Relaxed point defects in Nd2MgZrO6 (P21/c)

Each is one defect in a periodic cell, named by the atoms that it adds and removes. Nearby atoms may have rearranged, and its site needn't be the most stable one. Unless it was free, the lattice is the bulk crystal's, which may come from another functional.

One interstitial Mg atom (Mg9Nd16O48Zr8, charge +2), loosely relaxed in r2SCAN:
81
Lattice="-11.1418 0 -0.0514 -5.5366 5.787 7.9847 5.5366 5.787 -7.9847" pbc="T T T"
Mg 5.519 5.782 -7.966
Nd -2.822 5.367 -6.007
Nd 2.848 5.418 -5.992
O 0.511 5.74 -5.982
O -5.05 5.985 -6.041
O -6.757 4.098 -4.542
O -7.3 6.982 -4.533
O -1.186 3.99 -4.406
O -1.747 6.837 -4.426
Zr -5.641 5.79 -4.055
Mg -8.357 2.881 -4.004
Mg -2.829 2.871 -3.982
Mg -2.826 8.655 -4.019
Zr -0.049 5.64 -3.933
O -3.964 4.635 -3.573
O 1.042 7.427 -3.588
O -4.514 7.529 -3.628
O 1.62 4.542 -3.523
O -6.292 5.551 -2.099
Nd -8.555 6.1 -2.101
O -2.139 8.45 -2.086
Nd -5.542 9.031 -2.113
O -7.733 2.647 -1.995
Nd -5.488 3.213 -1.971
O -0.612 5.494 -1.959
Nd -2.87 6.094 -2.049
O -7.795 8.417 -2.043
Nd 0.14 8.99 -1.996
O -2.303 2.741 -1.925
Nd 0.026 3.143 -1.918
O -4.439 7.564 -0.628
O -9.476 4.592 -0.48
O -10.009 7.477 -0.524
O -3.893 10.397 -0.518
O -10.047 1.742 -0.416
O -4.036 4.696 -0.365
Mg -5.662 6.082 -0.37
O -9.47 10.373 -0.428
O -4.519 1.716 -0.341
Mg -11.121 5.787 -0.053
Zr -2.779 8.701 -0.08
Mg -5.579 11.471 -0.059
Zr -8.369 2.91 -0.046
Zr -8.345 8.636 -0.037
Zr -2.826 2.881 0.069
O -7.313 1.067 0.425
O -6.599 3.975 0.403
O -1.628 6.994 0.4
O -6.679 9.782 0.363
O -1.121 9.856 0.405
O -1.71 1.211 0.481
O -1.163 4.057 0.514
O -7.195 6.949 0.488
Mg -5.068 4.512 1.445
Nd -11.244 8.403 1.93
O -3.329 8.874 1.941
Nd -5.863 2.092 2.008
Nd -11.166 2.576 1.973
O -8.851 3.103 1.981
O -3.642 3.277 1.997
Nd -8.283 5.492 2.025
Nd -2.437 5.589 2.041
O -10.591 6.01 1.959
Nd -5.61 8.446 1.995
O -8.944 8.83 1.977
O -4.751 6.227 2.072
O -6.412 4.143 3.18
O -12.238 4.091 3.501
O -12.715 7.026 3.533
O -7.217 6.919 3.614
Mg -2.833 2.914 3.957
Zr -11.071 5.832 3.986
Zr -5.498 5.854 4.077
O -9.369 4.662 4.341
O -9.976 7.501 4.493
O -3.885 4.613 4.562
O -4.382 7.508 4.564
O -11.684 5.559 5.954
O -6.16 5.572 6.006
Nd -13.957 6.082 6.025
Nd -8.425 6.134 5.987

One interstitial Zr atom (Mg8Nd16O48Zr9, charge +4), loosely relaxed in r2SCAN:
81
Lattice="-11.1418 0 -0.0514 -5.5366 5.787 7.9847 5.5366 5.787 -7.9847" pbc="T T T"
Nd -2.804 5.356 -5.969
Nd 2.824 5.415 -6.042
O 0.513 5.806 -5.972
O -5.049 5.946 -6.047
O -6.798 4.07 -4.573
O -7.31 6.999 -4.621
O -1.246 4.074 -4.404
O -1.746 6.925 -4.429
Zr -5.689 5.745 -4.086
Zr -0.083 5.704 -3.963
Mg -2.915 8.589 -4.026
Mg -2.81 2.884 -3.945
Mg -8.307 8.633 -3.834
O -3.985 4.629 -3.671
O 1.514 4.469 -3.578
O 1.11 7.428 -3.525
O -4.577 7.483 -3.527
O -6.427 5.368 -2.159
Nd -8.713 5.904 -2.102
Nd -2.881 6.077 -2.108
O -2.218 8.471 -2.086
Nd -5.277 9.262 -2.088
O -7.857 2.673 -1.973
Nd -5.583 3.133 -2.005
O -0.568 5.554 -1.96
O -2.301 2.77 -1.937
Nd 0.017 3.139 -1.903
O -7.442 8.105 -1.874
Nd 0.085 8.894 -1.875
Mg -6.134 6.867 -1.111
O -4.028 4.657 -0.624
O -4.442 7.502 -0.579
O -9.897 7.392 -0.482
O -3.855 10.4 -0.484
O -10.07 1.674 -0.395
O -9.55 4.533 -0.434
O -9.418 10.271 -0.392
O -4.494 1.69 -0.333
Zr -8.435 2.853 0.024
Zr -2.854 2.894 0.035
Mg -11.153 5.754 -0.027
Zr -8.316 8.648 -0.012
Zr -2.766 8.634 -0.014
Mg -5.579 11.501 0.009
Mg -0.025 11.533 0.031
O -6.551 3.695 0.241
O -1.729 1.194 0.427
O -1.612 6.98 0.422
O -6.617 9.725 0.394
O -1.083 9.789 0.39
O -7.35 1.033 0.469
O -1.169 4.02 0.541
O -6.874 6.653 0.658
Zr -5.309 5.144 0.895
O -3.84 3.616 1.758
Nd -5.776 2.254 1.955
Nd -11.211 2.538 1.99
O -8.894 3.178 2.03
O -10.748 5.993 2.006
Nd -11.216 8.413 1.954
O -8.831 8.641 1.97
O -3.332 8.897 1.955
Nd -2.312 5.489 2.109
Nd -5.59 8.484 2.113
Nd -8.422 5.632 2.184
O -4.476 6.35 2.25
O -6.353 4.447 2.774
O -12.219 4.061 3.626
O -12.74 7.034 3.648
O -7.153 6.933 3.731
Mg -2.797 8.648 4.03
Zr -5.435 5.793 4.111
Zr -11.109 5.9 4.054
O -9.355 4.692 4.379
O -9.939 7.493 4.43
O -4.396 7.466 4.642
O -3.882 4.483 4.684
O -6.127 5.455 6.021
O -11.68 5.656 6.018
Nd -8.338 6.16 6.03
Nd -13.982 6.121 6.063

One interstitial Zr atom (Mg8Nd16O48Zr9, charge +3, atomic moments summing to 0.8 μB), loosely relaxed in r2SCAN:
81
Lattice="-11.1418 0 -0.0514 -5.5366 5.787 7.9847 5.5366 5.787 -7.9847" pbc="T T T"
O -5.055 5.946 -6.053
Nd -2.805 5.357 -5.981
Nd 2.825 5.417 -6.039
O 0.528 5.817 -5.982
O -6.795 4.074 -4.567
O -7.304 7.001 -4.621
O -1.24 4.075 -4.414
O -1.746 6.927 -4.441
Zr -5.677 5.76 -4.083
Zr -0.088 5.721 -3.982
Mg -2.875 8.618 -4.04
Mg -2.812 2.891 -3.949
Mg -8.314 8.638 -3.867
O -3.98 4.638 -3.675
O 1.52 4.481 -3.592
O -4.553 7.491 -3.563
O 1.122 7.428 -3.523
O -6.418 5.384 -2.168
Nd -8.696 5.914 -2.103
Nd -2.888 6.088 -2.11
O -2.186 8.479 -2.095
Nd -5.295 9.237 -2.108
O -7.873 2.663 -1.983
Nd -5.601 3.143 -2.001
O -0.576 5.565 -1.978
O -2.282 2.757 -1.95
Nd 0.024 3.152 -1.916
O -7.413 8.077 -1.861
Nd 0.108 8.898 -1.873
Mg -6.09 6.807 -1.013
O -4.043 4.611 -0.657
O -4.409 7.565 -0.639
O -9.568 4.525 -0.464
O -9.9 7.391 -0.492
O -3.851 10.416 -0.487
O -10.097 1.665 -0.405
O -9.404 10.256 -0.392
O -4.505 1.71 -0.336
Zr -8.454 2.841 0.022
Zr -2.84 2.901 0.022
Mg -11.15 5.76 -0.037
Zr -8.29 8.605 0.008
Zr -2.757 8.653 -0.033
Mg -5.581 11.504 0.007
Mg -0.027 11.531 0.03
O -6.631 3.712 0.219
O -7.361 1.023 0.449
O -1.739 1.192 0.427
O -1.615 6.983 0.411
O -6.622 9.741 0.404
O -1.077 9.799 0.401
O -1.16 4.035 0.516
O -6.955 6.751 0.69
Zr -5.284 5.029 0.973
O -3.722 3.56 1.819
Nd -5.76 2.278 1.948
O -3.332 8.887 1.946
Nd -11.226 2.542 1.98
O -8.932 3.172 2.02
O -10.73 6.001 1.996
Nd -11.215 8.417 1.951
O -8.855 8.681 1.984
Nd -2.32 5.506 2.104
Nd -5.599 8.454 2.11
Nd -8.387 5.606 2.173
O -4.514 6.33 2.298
O -6.444 4.364 2.939
O -12.216 4.065 3.622
O -12.736 7.042 3.636
O -7.157 6.945 3.728
Zr -11.099 5.902 4.038
Mg -2.802 8.644 4.029
Zr -5.457 5.792 4.134
O -9.364 4.698 4.382
O -9.945 7.505 4.445
O -3.885 4.481 4.694
O -4.399 7.467 4.654
O -6.135 5.46 6.041
O -11.675 5.655 6.01
Nd -8.347 6.162 6.025
Nd -13.978 6.103 6.068

O in place of one Nd atom (Mg8Nd15O49Zr8, charge +1), loosely relaxed in r2SCAN:
80
Lattice="-11.1418 0 -0.0514 -5.5366 5.787 7.9847 5.5366 5.787 -7.9847" pbc="T T T"
Mg -0.009 5.77 -7.969
Nd 2.88 5.516 -6.058
Nd -2.773 5.37 -6.033
O -5.009 6.013 -6.039
O 0.59 5.98 -5.929
O -7.223 7.022 -4.614
O -6.742 4.088 -4.465
O -1.006 4.039 -4.365
O -1.756 6.921 -4.448
Zr -5.685 5.821 -4.03
Mg -8.38 8.611 -4.014
Zr -0.092 5.928 -3.923
O -3.882 4.656 -3.731
O 0.919 7.678 -3.697
O -4.492 7.555 -3.603
O 1.712 4.6 -3.159
Nd -5.464 3.176 -2.053
O -8.929 5.262 -2.06
O -7.781 8.738 -2.07
O -7.698 2.528 -2.034
O -2.35 2.673 -2.036
Nd -0.102 3.098 -2.022
O -5.789 5.519 -2.01
O -0.698 5.575 -1.993
Nd -3.017 6.153 -2.047
O -2.218 8.468 -1.993
Nd -5.479 9.042 -2.018
Nd 0.064 9.03 -1.969
O -9.469 4.638 -0.913
O -10.041 1.796 -0.47
O -4.49 1.759 -0.4
O -3.823 4.668 -0.374
O -4.477 7.57 -0.438
O -9.45 10.424 -0.441
O -3.877 10.428 -0.446
O -10.189 7.666 -0.342
Zr -8.349 8.536 -0.152
Mg -11.117 0.012 -0.053
Zr -8.261 2.768 -0.052
Mg -0.062 5.879 -0.066
Zr -2.799 2.905 -0.005
Mg -5.573 5.798 -0.014
Zr -2.788 8.679 0.028
O -1.019 4.013 0.332
O -1.666 1.18 0.371
O -6.702 4.062 0.382
O -6.702 9.845 0.394
O -7.218 1.145 0.473
O -7.168 7 0.506
O -1.702 6.977 0.505
O -1.124 9.868 0.453
Nd -11.203 2.573 1.914
O -8.947 3.204 1.873
O -10.478 5.971 1.882
Nd -11.165 8.371 1.915
Nd -5.589 2.588 2
O -3.326 3.108 1.986
Nd -8.174 5.488 2.007
Nd -2.705 5.454 2.001
O -4.972 6.024 1.99
Nd -5.671 8.397 1.957
O -8.86 8.859 1.957
O -3.393 8.988 2.049
O -12.75 6.936 3.446
O -12.238 4.093 3.455
O -6.679 4.098 3.493
O -7.21 6.964 3.585
Zr -11.09 5.775 3.883
Mg -8.333 8.669 3.949
Mg -8.345 2.923 3.952
Zr -5.524 5.811 3.982
Mg -13.837 8.58 3.952
O -10.012 7.523 4.343
O -9.419 4.64 4.383
O -3.859 4.654 4.384
O -4.415 7.529 4.46
O -11.612 5.598 5.935
Nd -13.907 5.948 5.943
O -6.126 5.591 5.985
Nd -8.425 6.087 5.965

O in place of one Nd atom (Mg8Nd15O49Zr8, charge -1), loosely relaxed in r2SCAN:
80
Lattice="-11.1418 0 -0.0514 -5.5366 5.787 7.9847 5.5366 5.787 -7.9847" pbc="T T T"
Nd -2.711 5.406 -6.048
Nd 2.813 5.418 -6.032
O -5.042 5.975 -5.971
O 0.554 5.986 -6.021
O -7.262 7.02 -4.641
O -6.798 4.1 -4.539
O -1.284 4.146 -4.452
O -1.763 6.901 -4.445
Zr -5.745 5.806 -4.053
Mg -2.845 2.899 -4.021
Mg -8.371 8.624 -4.019
Mg -2.809 8.664 -4.038
Zr 0.061 5.816 -3.946
O 1.42 4.38 -3.757
O 0.944 7.66 -3.732
O -4.55 7.47 -3.53
O -4.143 4.607 -3.438
Nd 0.084 3.201 -2.053
Nd -2.872 6.099 -2.106
O -7.749 2.561 -2.028
O -2.191 2.687 -2.041
Nd -5.49 3.14 -2.011
O -0.558 5.573 -1.987
O -2.176 8.443 -2.043
O -7.783 8.723 -2.049
Nd -5.505 9.042 -2.028
Nd 0.097 9.007 -2.006
O -6.667 5.452 -1.816
O -8.138 5.695 -1.7
O -8.916 4.884 -0.673
O -4.455 7.461 -0.587
O -4.414 1.72 -0.478
O -3.95 4.611 -0.545
O -3.91 10.379 -0.494
O -10.047 1.854 -0.422
O -9.444 10.456 -0.433
O -10.194 7.705 -0.335
Mg 0.016 5.905 -0.062
Zr -8.34 8.542 -0.117
Zr -8.245 2.835 -0.034
Zr -2.763 2.926 -0.048
Mg -5.587 5.809 0.046
Zr -2.808 8.631 -0.046
Mg -5.551 11.564 -0.027
Mg -0.002 11.569 0.005
O -1.008 4.046 0.327
O -7.204 1.165 0.421
O -1.685 1.171 0.413
O -1.703 6.921 0.421
O -6.696 9.848 0.415
O -1.163 9.849 0.424
O -6.611 4.008 0.499
O -7.121 7.073 0.63
Nd -11.237 2.568 1.89
O -8.973 3.172 1.902
O -3.319 3.171 1.934
O -10.478 5.992 1.893
Nd -11.199 8.392 1.883
O -3.372 8.82 1.929
Nd -5.581 2.549 2.042
Nd -8.183 5.475 1.986
Nd -2.683 5.497 2.014
O -4.935 6.05 2.002
O -8.955 8.911 1.969
Nd -5.684 8.473 2.055
O -12.226 4.099 3.446
O -6.692 4.091 3.498
O -12.741 6.965 3.454
O -7.204 6.967 3.59
Zr -11.087 5.784 3.896
Zr -5.528 5.788 3.981
Mg -2.777 8.65 4
O -9.431 4.619 4.393
O -3.872 4.619 4.39
O -9.981 7.492 4.417
O -4.383 7.424 4.516
O -11.651 5.613 5.923
Nd -13.951 5.981 5.941
O -6.118 5.553 5.992
Nd -8.398 6.103 5.963

O in place of one Nd atom (Mg8Nd15O49Zr8, charge -3), loosely relaxed in r2SCAN:
80
Lattice="-11.1418 0 -0.0514 -5.5366 5.787 7.9847 5.5366 5.787 -7.9847" pbc="T T T"
Nd -2.751 5.4 -5.988
Nd 2.843 5.414 -5.986
O 0.579 5.945 -6.014
O -5.022 5.992 -6.026
O -7.231 7.029 -4.662
O -6.756 4.077 -4.464
O -1.186 4.066 -4.429
O -1.762 6.859 -4.445
Mg 2.67 8.57 -4.107
Zr -5.715 5.816 -3.982
Mg -2.762 8.632 -4.046
Zr 0.046 5.774 -3.941
O 0.823 7.655 -3.83
O -3.945 4.607 -3.681
O 1.517 4.459 -3.647
O -4.477 7.53 -3.614
O -8.464 8.121 -2.17
Nd -2.954 6.06 -2.105
O -7.746 2.567 -2.038
O -2.195 2.671 -2.014
Nd -5.522 3.243 -2.017
Nd 0.127 3.246 -1.969
O -5.882 5.586 -2.015
O -0.635 5.596 -1.979
O -2.209 8.409 -2.006
Nd 0.146 8.916 -1.98
Nd -5.253 9.02 -2.014
O -7.548 9.268 -1.922
O -10.033 1.671 -0.496
O -4.481 1.727 -0.476
O -4.424 7.502 -0.458
O -9.515 10.36 -0.46
O -3.874 10.364 -0.48
O -9.607 4.459 -0.383
O -3.851 4.615 -0.447
O -10.239 7.657 -0.207
Zr -8.371 2.906 -0.087
Mg -11.102 5.79 -0.053
Zr -8.36 8.552 -0.054
Zr -2.795 2.875 -0.014
Mg -5.575 5.803 -0.032
Zr -2.728 8.6 0.026
Mg -11.149 11.526 -0.036
Mg -5.587 11.536 0.004
O -7.255 1.132 0.438
O -1.712 1.115 0.392
O -6.678 4.048 0.37
O -1.143 4.023 0.465
O -1.676 6.911 0.518
O -7.151 7.018 0.546
O -6.709 9.842 0.534
O -1.149 9.833 0.515
Nd -11.163 2.553 1.907
O -3.437 3.109 1.945
Nd -5.716 2.477 1.97
O -8.873 3.07 1.97
Nd -8.224 5.431 1.952
Nd -2.701 5.419 2.009
O -10.491 5.972 1.994
O -4.967 6.011 2.006
Nd -11.161 8.343 1.966
Nd -5.675 8.405 2.038
O -8.905 8.832 1.961
O -3.374 8.84 1.987
O -12.247 4.072 3.423
O -6.705 4.075 3.453
O -12.788 6.92 3.501
O -7.245 6.912 3.581
Zr -11.137 5.765 3.956
Zr -5.549 5.752 3.996
Mg -13.927 8.643 3.976
Mg -8.349 8.671 3.975
O -9.426 4.604 4.424
O -3.88 4.601 4.413
O -10.025 7.513 4.419
O -4.434 7.433 4.515
O -6.172 5.449 5.984
O -11.624 5.572 5.972
Nd -13.966 5.981 6.002
Nd -8.413 6.12 5.973

O in place of one Nd atom (Mg8Nd15O49Zr8, charge -5), loosely relaxed in r2SCAN:
80
Lattice="-11.1418 0 -0.0514 -5.5366 5.787 7.9847 5.5366 5.787 -7.9847" pbc="T T T"
Nd -2.711 5.326 -6.064
Nd 2.84 5.405 -5.96
O -5.009 5.927 -6.027
O 0.567 5.946 -6.037
O -7.216 7.03 -4.621
O -1.15 4.064 -4.462
O -1.817 6.81 -4.451
O -6.781 4.091 -4.433
Mg -2.773 8.617 -4.065
Zr -5.689 5.813 -3.974
Zr 0.043 5.803 -3.956
O 0.722 7.707 -3.978
O 1.522 4.48 -3.659
O -3.934 4.586 -3.704
Mg -8.395 8.473 -3.739
O -4.506 7.542 -3.606
Nd -2.969 6.076 -2.096
O -7.443 9.347 -2.061
O -7.766 2.552 -2.048
O -2.154 2.663 -2.025
Nd -5.536 3.203 -2.032
Nd 0.156 3.268 -1.986
O -5.836 5.538 -2.015
O -0.643 5.619 -1.993
O -9.016 7.556 -2.022
O -2.245 8.381 -1.999
Nd 0.113 8.803 -2.008
Nd -5.279 9.117 -1.985
O -10.071 1.678 -0.47
O -4.458 1.755 -0.458
O -9.493 10.341 -0.491
O -3.82 10.401 -0.457
O -9.601 4.461 -0.397
O -3.844 4.599 -0.446
O -4.468 7.528 -0.444
Zr -8.377 8.448 -0.361
Zr -8.394 2.875 -0.096
Mg -11.095 5.838 -0.058
O -10.424 7.776 -0.062
Zr -2.757 2.882 -0.012
Mg -5.57 5.787 -0.046
Mg -5.534 11.546 -0.002
Mg -0.005 11.496 -0.012
Zr -2.732 8.576 0.063
O -6.691 4.034 0.335
O -7.245 1.11 0.389
O -1.694 1.113 0.415
O -6.64 9.822 0.397
O -1.106 4.02 0.455
O -1.788 6.824 0.466
O -7.163 6.968 0.49
O -1.189 9.849 0.576
Nd -11.184 2.518 1.904
Nd -5.656 2.502 1.924
O -3.379 3.089 1.931
Nd -8.186 5.419 1.929
Nd -5.762 8.365 1.939
O -8.782 8.817 1.921
O -8.894 3.053 1.954
O -10.434 6.025 1.961
O -4.98 5.966 2.001
Nd -11.019 8.447 2.019
O -3.43 8.833 1.992
Nd -2.702 5.364 2.05
O -12.15 4.12 3.374
O -6.709 4.068 3.417
O -12.772 6.913 3.505
O -7.226 6.904 3.566
Zr -11.078 5.793 3.895
Zr -5.537 5.735 4.022
Mg -2.806 8.617 4.012
Mg -8.3 8.677 3.957
O -9.374 4.634 4.378
O -3.867 4.585 4.4
O -9.981 7.569 4.365
O -4.441 7.421 4.515
O -11.435 5.747 5.942
O -6.204 5.417 5.982
Nd -13.817 5.85 5.997
Nd -8.427 6.122 5.959

O in place of one Nd atom (Mg8Nd15O49Zr8, charge -2, atomic moments summing to 0.9 μB), loosely relaxed in r2SCAN:
80
Lattice="-11.1418 0 -0.0514 -5.5366 5.787 7.9847 5.5366 5.787 -7.9847" pbc="T T T"
Nd -2.703 5.42 -6.048
Nd 2.794 5.449 -6.049
O -5.008 6.007 -6.024
O 0.533 5.983 -6.019
O -7.211 7.087 -4.784
O -6.76 4.099 -4.556
O -1.235 4.123 -4.473
O -1.758 6.9 -4.435
Zr -5.734 5.841 -4.112
Mg -2.823 2.911 -4.016
Mg 2.757 2.896 -3.984
Mg 2.756 8.608 -3.99
Mg -2.809 8.663 -4.01
Zr 0.06 5.816 -3.926
O 1.493 4.463 -3.681
O 0.932 7.662 -3.739
O -4.068 4.611 -3.564
O -4.54 7.51 -3.556
O -7.361 5.698 -2.363
Nd -2.91 6.088 -2.123
O -7.757 8.58 -2.062
O -7.73 2.646 -2.035
O -2.214 2.709 -2.012
Nd -5.456 3.171 -2.026
Nd 0.11 3.247 -1.984
O -0.642 5.582 -1.99
O -2.187 8.437 -2.022
Nd -5.503 9.032 -2.009
Nd 0.106 8.982 -1.995
O -6.095 5.724 -1.886
O -3.975 4.606 -0.567
O -10.019 1.697 -0.487
O -4.481 1.721 -0.494
O -4.45 7.49 -0.526
O -9.46 10.379 -0.47
O -3.892 10.404 -0.477
O -9.659 4.447 -0.349
O -10.178 7.648 -0.33
Zr -8.353 2.957 -0.07
Mg -11.113 5.822 -0.086
Zr -8.343 8.519 -0.123
Mg -11.139 11.555 -0.052
Zr -2.821 2.912 -0.007
Zr -2.789 8.635 -0.02
Mg -5.589 11.566 -0.029
Mg -5.543 5.808 0.131
O -7.249 1.157 0.42
O -1.714 1.165 0.357
O -6.684 4.095 0.43
O -6.68 9.806 0.386
O -1.151 9.852 0.443
O -1.197 4.092 0.461
O -1.688 6.948 0.477
O -7.144 7.012 0.613
Nd -11.172 2.626 1.869
O -3.462 3.172 1.946
Nd -11.187 8.379 1.892
Nd -5.722 2.526 2.008
O -8.876 3.085 1.992
Nd -8.252 5.459 2.008
Nd -2.654 5.472 2.044
O -10.523 6.015 1.969
O -4.906 6.065 2.031
Nd -5.698 8.446 2.046
O -8.931 8.885 1.958
O -3.395 8.87 1.954
O -12.238 4.094 3.448
O -6.688 4.1 3.505
O -12.764 6.979 3.499
O -7.222 6.943 3.596
Zr -11.126 5.792 3.953
Zr -5.524 5.788 3.996
O -9.443 4.635 4.409
O -3.856 4.636 4.439
O -9.989 7.501 4.444
O -4.407 7.463 4.528
O -6.134 5.523 5.991
O -11.697 5.584 5.952
Nd -13.993 6.069 6.004
Nd -8.388 6.123 5.971

O in place of one Nd atom (Mg8Nd15O49Zr8, charge -4, atomic moments summing to 0.9 μB), loosely relaxed in r2SCAN:
80
Lattice="-11.1418 0 -0.0514 -5.5366 5.787 7.9847 5.5366 5.787 -7.9847" pbc="T T T"
Mg -0.029 5.763 -7.975
Nd -2.749 5.367 -6.023
Nd 2.84 5.415 -5.971
O -5.024 5.975 -6.02
O 0.567 5.951 -6.021
O -7.225 7.034 -4.639
O -6.769 4.088 -4.459
O -1.181 4.068 -4.449
O -1.809 6.827 -4.435
Mg -2.773 8.629 -4.053
Zr -5.708 5.815 -3.972
Zr 0.026 5.781 -3.951
Mg -8.418 8.557 -3.951
O 0.737 7.688 -3.905
O -3.94 4.604 -3.697
O 1.513 4.478 -3.648
O -4.506 7.548 -3.603
Nd -2.98 6.074 -2.106
O -8.781 7.735 -2.075
O -7.751 2.562 -2.039
O -2.178 2.68 -2.009
Nd -5.532 3.232 -2.018
Nd 0.152 3.264 -1.981
O -5.852 5.563 -2.008
O -0.645 5.615 -1.98
O -2.223 8.4 -1.999
Nd 0.135 8.883 -1.987
Nd -5.293 9.075 -2
O -7.497 9.313 -2.004
O -10.047 1.674 -0.486
O -4.473 1.755 -0.45
O -4.446 7.522 -0.454
O -9.506 10.36 -0.457
O -3.85 10.389 -0.461
O -9.61 4.461 -0.391
O -3.842 4.616 -0.427
Zr -8.346 8.527 -0.215
Zr -8.383 2.894 -0.088
O -10.321 7.704 -0.143
Zr -2.777 2.889 0.001
Mg -11.104 5.806 -0.046
Mg -5.57 5.802 -0.034
Zr -2.735 8.59 0.046
Mg -0.006 11.522 0.009
O -7.253 1.127 0.422
O -1.705 1.118 0.4
O -6.689 4.05 0.362
O -1.127 4.033 0.472
O -1.715 6.89 0.521
O -7.146 7.008 0.532
O -6.677 9.832 0.46
O -1.164 9.842 0.535
Nd -11.173 2.546 1.923
Nd -8.201 5.439 1.944
O -8.851 8.833 1.935
Nd -5.675 2.503 1.955
O -8.887 3.072 1.965
O -3.387 3.095 1.97
Nd -2.7 5.401 2.045
O -10.46 5.995 1.984
O -4.97 5.996 2.008
Nd -11.094 8.379 1.974
Nd -5.714 8.391 2.002
O -3.402 8.847 1.99
O -12.198 4.106 3.411
O -6.713 4.081 3.439
O -12.777 6.924 3.51
O -7.233 6.921 3.58
Zr -11.101 5.79 3.932
Zr -5.546 5.752 4.011
Mg -2.794 8.641 4.023
Mg -8.334 8.679 3.962
O -9.401 4.622 4.416
O -3.881 4.597 4.411
O -10.002 7.55 4.4
O -4.43 7.428 4.518
O -6.19 5.438 5.989
O -11.516 5.687 5.965
Nd -13.887 5.913 6.001
Nd -8.422 6.133 5.975

O in place of one Mg atom (Mg7Nd16O49Zr8, charge +2, atomic moments summing to 1.7 μB), loosely relaxed in r2SCAN:
80
Lattice="-11.1418 0 -0.0514 -5.5366 5.787 7.9847 5.5366 5.787 -7.9847" pbc="T T T"
Nd -2.674 5.487 -5.994
Nd 2.786 5.547 -5.978
O 0.502 5.967 -6.036
O -4.891 6.06 -5.912
O -6.713 4.094 -4.516
O -1.168 4.081 -4.49
O -7.25 6.962 -4.479
O -1.675 6.968 -4.443
Mg -8.364 2.924 -4.04
Zr -5.606 5.787 -3.989
Zr -0.027 5.761 -4.014
Mg -2.84 8.663 -4.002
O 1.14 7.474 -3.651
O -3.938 4.597 -3.55
O 1.637 4.606 -3.584
O -4.451 7.481 -3.506
O -7.731 2.717 -2.052
Nd -8.48 6.077 -2.096
Nd -2.871 6.057 -2.054
Nd 0.075 8.848 -2.135
Nd -5.58 8.974 -2.057
O -2.223 2.671 -2.021
Nd -5.472 3.231 -2.017
Nd 0.06 3.236 -1.952
O -6.191 5.606 -1.995
O -0.574 5.626 -2.012
O -2.199 8.41 -2
O -7.857 8.505 -2.013
O -9.983 1.841 -0.542
O -9.445 4.659 -0.497
O -3.905 4.663 -0.487
O -10.004 7.484 -0.535
O -9.746 10.4 -0.491
O -4.52 1.762 -0.449
O -4.479 7.572 -0.44
O -3.844 10.427 -0.417
Zr -2.859 8.636 -0.061
Zr -8.351 2.937 -0.032
Zr -2.815 2.915 -0.013
Mg -11.117 5.807 -0.048
Mg -5.561 5.771 0.002
Zr -8.335 8.527 0.031
O -10.978 10.885 0.031
O -0.71 9.807 0.312
O -7.281 1.155 0.379
O -1.117 4.073 0.387
O -6.748 9.838 0.385
O -1.818 1.208 0.486
O -6.658 4.08 0.479
O -7.207 6.963 0.488
O -1.608 7.053 0.503
Nd -11.227 2.476 1.81
Nd -5.65 2.536 1.943
O -8.992 8.938 1.94
O -8.933 3.116 1.972
O -3.414 3.171 1.984
Nd -8.283 5.442 2.029
Nd -2.617 5.458 1.969
O -10.552 6 1.97
O -4.892 6.074 1.958
Nd -5.611 8.435 1.978
O -3.27 8.948 1.957
Nd -11.214 8.282 2.094
O -12.213 4.019 3.454
O -7.175 6.978 3.476
O -6.655 4.078 3.581
O -12.823 6.914 3.566
Zr -5.473 5.829 3.887
Mg -2.755 2.915 3.962
Zr -11.137 5.713 3.965
Mg -8.339 8.675 3.961
O -9.441 4.625 4.411
O -10.034 7.5 4.379
O -3.859 4.665 4.47
O -4.44 7.515 4.493
O -6.347 5.299 5.774
Nd -13.973 6.225 5.937
O -11.701 5.531 5.962
Nd -8.504 6.151 5.98
Mg -11.141 5.786 7.942

O in place of one Mg atom (Mg7Nd16O49Zr8, charge -2), loosely relaxed in r2SCAN:
80
Lattice="-11.1418 0 -0.0514 -5.5366 5.787 7.9847 5.5366 5.787 -7.9847" pbc="T T T"
Nd -2.726 5.452 -6.051
O 0.637 5.981 -6
Nd 2.963 5.39 -5.869
O -4.85 6.129 -5.851
O -6.619 4.048 -4.497
O -1.648 6.934 -4.493
O -1.081 4.039 -4.426
O -7.231 6.911 -4.388
Zr -5.504 5.801 -3.994
Zr 0.028 5.805 -4.008
Mg -8.374 8.663 -4.027
Mg -2.74 8.657 -4.028
O 1.735 4.644 -3.594
O -3.861 4.603 -3.514
O -4.387 7.503 -3.475
O 1.106 7.505 -3.452
O -7.704 2.686 -2.074
Nd -5.454 3.237 -2.051
Nd -8.414 6.108 -2.054
O -2.218 2.582 -1.999
Nd 0.047 3.177 -1.998
O -0.556 5.52 -2.01
O -6.142 5.566 -1.993
Nd -2.821 6.123 -1.977
O -7.747 8.403 -2.013
O -2.123 8.486 -2.027
Nd -5.483 8.98 -2.027
Nd 0.14 9.131 -1.811
O -3.985 10.308 -0.662
O -9.938 1.881 -0.568
O -3.823 4.605 -0.458
O -9.411 4.67 -0.473
O -4.44 7.486 -0.489
O -9.302 10.338 -0.482
O -4.699 1.9 -0.383
O -10.004 7.525 -0.394
Zr -8.303 2.929 -0.083
Mg -11.124 5.768 -0.071
Zr -2.816 2.824 -0.009
Mg -5.523 5.779 -0.017
Zr -8.284 8.652 -0.009
Zr -2.797 8.702 -0.042
O -2.553 0.714 0.103
O -7.268 1.141 0.414
O -1.107 4.034 0.41
O -6.637 4.085 0.407
O -1.704 6.898 0.364
O -6.606 9.799 0.436
O -7.171 6.938 0.472
O -1.121 9.684 0.466
O -1.31 1.294 0.591
Nd -5.655 2.536 1.906
Nd -11.101 2.603 1.937
O -8.861 3.113 1.937
Nd -2.617 5.413 1.928
Nd -8.268 5.458 1.944
O -10.575 5.95 1.944
O -4.867 6.013 1.943
Nd -11.185 8.318 1.904
O -3.365 3.061 1.993
Nd -5.616 8.349 2.003
O -8.903 8.883 1.994
O -3.366 8.911 1.98
O -6.681 4.099 3.411
O -12.784 6.954 3.42
O -12.244 4.035 3.468
O -7.202 6.927 3.506
Zr -5.494 5.739 3.913
Mg -13.872 8.643 3.94
Zr -11.177 5.778 3.972
Mg -8.316 8.675 3.967
O -9.493 4.57 4.308
O -9.986 7.458 4.396
O -4.429 7.515 4.426
O -3.853 4.604 4.462
O -6.137 5.542 5.825
Nd -8.332 6.006 5.769
O -11.785 5.551 5.933
Nd -14.103 6.133 6.033
Mg -11.089 5.779 7.926
